Relaxed point defects in MoW3C4 (P63/mmc)

Each is one defect in a periodic cell, named by the atoms that it adds and removes. Nearby atoms may have rearranged, and its site needn't be the most stable one. Unless it was free, the lattice is the bulk crystal's, which may come from another functional.

Cu in place of one W atom (C72CuMo18W53), relaxed in r2SCAN:
144
Lattice="-8.8412 0 0 4.4206 -7.6567 0 0 0 22.0304" pbc="T T T"
Mo -4.383 -7.635 0.089
Mo -1.507 -7.635 0.089
Mo -2.945 -5.145 0.089
C -4.457 -5.932 1.331
C -1.436 -5.933 1.333
C -7.366 -0.894 1.331
C 1.475 -5.963 1.362
C -5.885 -3.398 1.361
C -2.945 -3.395 1.369
C -0.006 -3.398 1.362
C -4.413 -0.854 1.369
C -1.478 -0.853 1.368
W 0.005 -6.789 2.669
W 2.946 -6.789 2.668
W -4.434 -4.258 2.669
W -1.456 -4.258 2.669
W 1.476 -4.253 2.697
W -5.904 -1.711 2.669
W -2.945 -1.7 2.686
W 0.014 -1.711 2.668
Cu -2.944 -6.804 2.924
C -4.479 -5.919 4.131
C -1.411 -5.919 4.132
C 1.476 -5.946 4.114
C -5.899 -3.406 4.114
C -2.945 -3.406 4.092
C 0.009 -3.406 4.114
C -7.365 -0.919 4.131
C -4.422 -0.847 4.092
C -1.467 -0.847 4.092
W -2.945 -6.805 5.49
W 0.004 -6.801 5.501
W 2.948 -6.801 5.5
W -4.422 -4.253 5.5
W -1.467 -4.253 5.501
W 1.476 -4.253 5.507
W -5.894 -1.704 5.5
W -2.945 -1.7 5.505
W 0.005 -1.704 5.5
C -4.416 -5.955 6.894
C -1.473 -5.955 6.894
C 1.476 -5.955 6.905
C -5.891 -3.401 6.905
C -2.945 -3.401 6.905
C 0.001 -3.401 6.905
C -7.365 -0.847 6.894
C -4.418 -0.85 6.905
C -1.472 -0.85 6.905
W -2.945 -6.805 8.318
W 0.001 -6.806 8.321
W 2.95 -6.806 8.321
W -4.417 -4.253 8.321
W -1.473 -4.253 8.321
W 1.476 -4.252 8.325
W -5.891 -1.699 8.321
W -2.945 -1.7 8.323
W 0.002 -1.699 8.321
C -4.417 -5.955 9.643
C -1.473 -5.955 9.643
C 1.476 -5.955 9.648
C -5.892 -3.401 9.648
C -2.945 -3.401 9.646
C 0.002 -3.401 9.648
C -7.366 -0.848 9.643
C -4.418 -0.85 9.646
C -1.472 -0.85 9.646
Mo -4.419 -7.656 11.011
Mo -1.472 -7.655 11.011
Mo 1.476 -7.655 11.013
Mo -5.89 -5.105 11.014
Mo -2.945 -5.103 11.011
Mo 0 -5.105 11.014
Mo -4.419 -2.551 11.013
Mo -1.471 -2.551 11.013
Mo -7.366 -2.548 11.014
C -2.945 -6.805 12.379
C 0.001 -6.805 12.379
C 2.949 -6.805 12.379
C -4.418 -4.253 12.379
C -1.472 -4.253 12.379
C 1.475 -4.253 12.377
C -5.892 -1.7 12.379
C -2.945 -1.7 12.379
C 0.002 -1.7 12.379
W -4.419 -5.954 13.703
W -1.472 -5.954 13.703
W 1.475 -5.954 13.701
W -5.893 -3.402 13.701
W -2.945 -3.402 13.702
W 0.002 -3.402 13.701
W -7.366 -0.849 13.703
W -4.419 -0.85 13.701
W -1.472 -0.85 13.702
C -2.946 -6.805 15.126
C 0.001 -6.804 15.125
C 2.949 -6.804 15.125
C -4.419 -4.254 15.125
C -1.472 -4.254 15.125
C 1.475 -4.253 15.123
C -5.894 -1.7 15.125
C -2.946 -1.701 15.124
C 0.003 -1.7 15.125
W -4.419 -5.955 16.527
W -1.473 -5.955 16.527
W 1.475 -5.953 16.523
W -5.894 -3.403 16.523
W -2.946 -3.403 16.522
W 0.002 -3.403 16.523
W -7.366 -0.849 16.527
W -4.42 -0.849 16.522
W -1.471 -0.849 16.522
C -2.946 -6.805 17.933
C 0 -6.804 17.924
C 2.95 -6.804 17.924
C -4.42 -4.255 17.924
C -1.472 -4.255 17.924
C 1.475 -4.253 17.919
C -5.895 -1.7 17.924
C -2.946 -1.701 17.918
C 0.004 -1.7 17.924
W 1.475 -5.957 19.345
W -5.891 -3.401 19.345
W -2.946 -3.405 19.339
W -0.001 -3.401 19.345
W -4.422 -0.848 19.339
W -1.47 -0.848 19.34
W -4.419 -5.954 19.355
W -1.472 -5.954 19.355
W -7.366 -0.85 19.355
C 1.474 -4.253 20.628
C -2.946 -1.701 20.63
C -2.946 -6.805 20.704
C -0.005 -6.812 20.678
C 2.955 -6.813 20.678
C -4.41 -4.255 20.678
C -1.482 -4.255 20.678
C -5.89 -1.692 20.678
C -0.002 -1.691 20.678
Mo 0.025 -5.09 22.02
Mo 2.924 -5.09 22.018
Mo 1.474 -2.579 22.018
Mo -4.395 -2.538 22.006
Mo -1.497 -2.539 22.005
Mo -2.947 -0.027 22.005

Cu in place of one Mo atom (C72CuMo17W54), relaxed in r2SCAN:
144
Lattice="-8.8412 0 0 4.4206 -7.6567 0 0 0 22.0304" pbc="T T T"
Cu -4.419 -7.656 0.001
Mo -1.489 -7.655 -0.001
Mo 1.492 -7.656 0
Mo -5.884 -5.119 0.001
Mo -2.953 -5.118 -0.001
Mo -4.419 -2.552 0.016
Mo -7.375 -2.536 0.001
Mo -1.463 -2.537 0
C -4.419 -5.955 1.349
C -7.367 -0.849 1.349
C -1.471 -0.849 1.349
C -1.464 -5.949 1.36
C 1.466 -5.95 1.359
C -5.891 -3.401 1.371
C -2.947 -3.401 1.371
C 0.001 -3.412 1.359
C -4.419 -0.851 1.371
W -2.946 -6.806 2.663
W 0.002 -6.806 2.687
W 2.95 -6.806 2.663
W -4.419 -4.25 2.675
W -1.473 -4.252 2.687
W 1.476 -4.252 2.687
W -5.89 -1.702 2.675
W -2.947 -1.702 2.675
W 0.002 -1.699 2.663
C -4.419 -5.956 4.094
C -1.47 -5.953 4.1
C 1.473 -5.953 4.1
C -5.897 -3.404 4.107
C -2.941 -3.404 4.107
C 0.002 -3.404 4.1
C -7.367 -0.849 4.094
C -4.419 -0.845 4.107
C -1.471 -0.849 4.093
W -2.946 -6.806 5.497
W 0.002 -6.806 5.503
W 2.95 -6.806 5.497
W -4.419 -4.254 5.501
W -1.473 -4.252 5.503
W 1.477 -4.252 5.503
W -5.894 -1.7 5.501
W -2.944 -1.7 5.501
W 0.002 -1.699 5.497
C -4.419 -5.955 6.898
C -1.473 -5.955 6.9
C 1.477 -5.955 6.9
C -5.892 -3.402 6.901
C -2.946 -3.402 6.901
C 0.002 -3.4 6.9
C -4.419 -0.85 6.901
C -7.366 -0.85 6.898
C -1.471 -0.85 6.898
W -2.946 -6.805 8.322
W 0.002 -6.805 8.324
W 2.949 -6.805 8.322
W -4.419 -4.253 8.324
W -1.472 -4.253 8.324
W 1.476 -4.253 8.324
W -5.892 -1.7 8.324
W -2.945 -1.7 8.324
W 0.002 -1.7 8.322
C -4.419 -5.954 9.647
C -1.472 -5.954 9.648
C 1.476 -5.954 9.648
C -5.893 -3.402 9.648
C -2.945 -3.402 9.648
C 0.002 -3.402 9.648
C -7.366 -0.85 9.647
C -4.419 -0.85 9.648
C -1.471 -0.85 9.647
Mo -4.419 -7.656 11.016
Mo -1.472 -7.656 11.016
Mo 1.475 -7.656 11.016
Mo -5.892 -5.104 11.016
Mo -2.945 -5.103 11.016
Mo 0.002 -5.103 11.016
Mo -7.366 -2.551 11.016
Mo -4.419 -2.551 11.016
Mo -1.472 -2.551 11.016
C -2.946 -6.805 12.385
C 0.002 -6.805 12.384
C 2.949 -6.805 12.385
C -4.419 -4.253 12.384
C -1.472 -4.253 12.384
C 1.475 -4.253 12.384
C -5.893 -1.7 12.384
C -2.945 -1.7 12.384
C 0.002 -1.7 12.385
W -4.419 -5.954 13.709
W -1.472 -5.954 13.708
W 1.475 -5.954 13.708
W -5.893 -3.402 13.707
W -2.945 -3.402 13.707
W 0.002 -3.402 13.708
W -7.366 -0.85 13.709
W -4.419 -0.849 13.707
W -1.471 -0.85 13.709
C -2.946 -6.805 15.133
C 0.002 -6.804 15.13
C 2.949 -6.805 15.133
C -4.419 -4.255 15.131
C -1.471 -4.253 15.13
C 1.475 -4.253 15.13
C -5.894 -1.7 15.131
C -2.944 -1.7 15.131
C 0.002 -1.7 15.133
W -4.419 -5.955 16.534
W -1.473 -5.955 16.53
W 1.477 -5.955 16.531
W -5.894 -3.403 16.528
W -2.944 -3.403 16.528
W 0.002 -3.4 16.531
W -7.367 -0.849 16.534
W -4.419 -0.848 16.528
W -1.471 -0.849 16.534
C -2.947 -6.806 17.938
C 0.002 -6.81 17.924
C 2.95 -6.806 17.938
C -4.419 -4.251 17.932
C -1.476 -4.25 17.924
C 1.48 -4.25 17.924
C -5.891 -1.701 17.932
C -2.947 -1.701 17.932
C 0.002 -1.699 17.938
W -5.893 -3.402 19.344
W -2.945 -3.402 19.345
W -4.419 -0.849 19.344
W -4.419 -5.955 19.368
W -1.47 -5.953 19.357
W 1.473 -5.953 19.357
W 0.002 -3.404 19.357
W -7.367 -0.849 19.368
W -1.471 -0.849 19.369
C -2.946 -6.806 20.682
C 0.002 -6.803 20.661
C 2.95 -6.806 20.683
C -1.47 -4.254 20.661
C 1.474 -4.254 20.661
C -4.419 -4.243 20.673
C -5.884 -1.706 20.673
C -2.954 -1.706 20.673
C 0.002 -1.699 20.682
Mo 0 -5.104 22.019

Cu in place of one C atom (C71CuMo18W54), relaxed in r2SCAN:
144
Lattice="-8.8412 0 0 4.4206 -7.6567 0 0 0 22.0304" pbc="T T T"
Mo -1.604 -7.582 0.04
Mo 1.604 -7.582 0.04
Mo 0 -5.112 0.043
Mo -4.421 -2.703 0.04
Mo -7.361 -2.549 0.043
Mo -1.48 -2.549 0.043
Cu -4.421 -5.955 1.193
C -4.421 -0.851 1.315
C -1.485 -5.938 1.398
C 1.485 -5.938 1.398
C -5.904 -3.421 1.398
C -2.938 -3.421 1.398
C 0 -3.403 1.419
C -7.388 -0.85 1.398
C -1.453 -0.85 1.398
W 0 -6.814 2.707
W -1.476 -4.255 2.726
W 1.476 -4.255 2.726
W -5.888 -1.698 2.707
W -2.954 -1.698 2.707
W 0 -1.698 2.726
W -2.875 -6.848 2.768
W 2.875 -6.848 2.768
W -4.421 -4.17 2.768
C -4.421 -5.955 4.106
C 0 -3.403 4.149
C -4.421 -0.851 4.14
C -1.459 -5.959 4.152
C 1.459 -5.959 4.152
C -5.898 -3.388 4.152
C -2.943 -3.388 4.152
C -7.357 -0.861 4.152
C -1.484 -0.861 4.152
W -2.95 -6.804 5.546
W 0 -6.808 5.537
W 2.95 -6.804 5.546
W -4.421 -4.257 5.546
W -1.473 -4.254 5.542
W 1.473 -4.254 5.542
W -5.892 -1.7 5.537
W -2.949 -1.7 5.537
W 0 -1.702 5.542
C -4.421 -5.955 6.934
C -1.473 -5.956 6.933
C 1.473 -5.956 6.933
C -5.893 -3.402 6.933
C -2.948 -3.402 6.933
C 0 -3.403 6.933
C -7.367 -0.85 6.933
C -4.421 -0.851 6.933
C -1.474 -0.85 6.933
W 0 -6.806 8.35
W -5.894 -1.701 8.35
W -2.947 -1.701 8.35
W -2.947 -6.806 8.353
W 2.947 -6.806 8.353
W -4.421 -4.254 8.353
W -1.474 -4.254 8.352
W 1.474 -4.254 8.352
W 0 -1.701 8.352
C -4.421 -5.955 9.666
C -1.473 -5.955 9.665
C 1.473 -5.955 9.665
C -5.895 -3.402 9.665
C -2.946 -3.402 9.665
C 0 -3.403 9.666
C -7.367 -0.852 9.665
C -4.421 -0.851 9.663
C -1.474 -0.852 9.665
Mo -2.945 -5.103 11.02
Mo 0 -5.105 11.022
Mo 2.945 -5.103 11.02
Mo -1.474 -2.552 11.022
Mo 1.474 -2.552 11.022
Mo -4.421 -2.55 11.02
Mo -5.892 -0.001 11.02
Mo -2.949 -0.001 11.02
Mo 0 -0.002 11.02
C -2.947 -6.806 12.375
C 0 -6.807 12.377
C 2.947 -6.806 12.375
C -4.421 -4.253 12.375
C -1.474 -4.254 12.376
C 1.474 -4.254 12.376
C -5.894 -1.701 12.377
C -2.948 -1.701 12.377
C 0 -1.701 12.376
W -4.421 -5.955 13.687
W -1.473 -5.955 13.69
W 1.473 -5.955 13.69
W -5.894 -3.403 13.69
W -2.947 -3.403 13.69
W 0 -3.403 13.688
W -7.367 -0.851 13.69
W -4.421 -0.851 13.692
W -1.474 -0.851 13.69
C -2.945 -6.807 15.106
C 0 -6.807 15.108
C 2.945 -6.807 15.106
C -4.421 -4.252 15.106
C -1.475 -4.254 15.106
C 1.475 -4.254 15.106
C -5.893 -1.701 15.108
C -2.948 -1.701 15.108
C 0 -1.7 15.106
W -4.421 -5.955 16.494
W -1.473 -5.958 16.499
W 1.473 -5.958 16.499
W -5.892 -3.401 16.499
W -2.949 -3.401 16.499
W 0 -3.403 16.494
W -4.421 -0.851 16.51
W -7.365 -0.85 16.499
W -1.476 -0.85 16.499
C -2.944 -6.808 17.889
C 0 -6.816 17.901
C 2.944 -6.808 17.889
C -4.421 -4.25 17.889
C -1.48 -4.258 17.886
C 1.48 -4.258 17.886
C -5.886 -1.697 17.901
C -2.955 -1.697 17.901
C 0 -1.694 17.886
W -4.421 -5.955 19.285
W -1.467 -5.963 19.305
W 1.467 -5.963 19.305
W -5.89 -3.393 19.305
W -2.951 -3.393 19.305
W 0 -3.403 19.29
W -7.357 -0.852 19.305
W -1.484 -0.852 19.305
W -4.421 -0.851 19.355
C -2.946 -6.806 20.604
C 2.946 -6.806 20.604
C -4.421 -4.253 20.604
C -1.42 -4.223 20.591
C 1.42 -4.223 20.591
C 0 -1.763 20.591
C 0 -6.818 20.696
C -5.884 -1.696 20.696
C -2.957 -1.696 20.696
Mo -2.8 -5.02 21.854
Mo 2.8 -5.02 21.854
Mo 0 -0.17 21.854
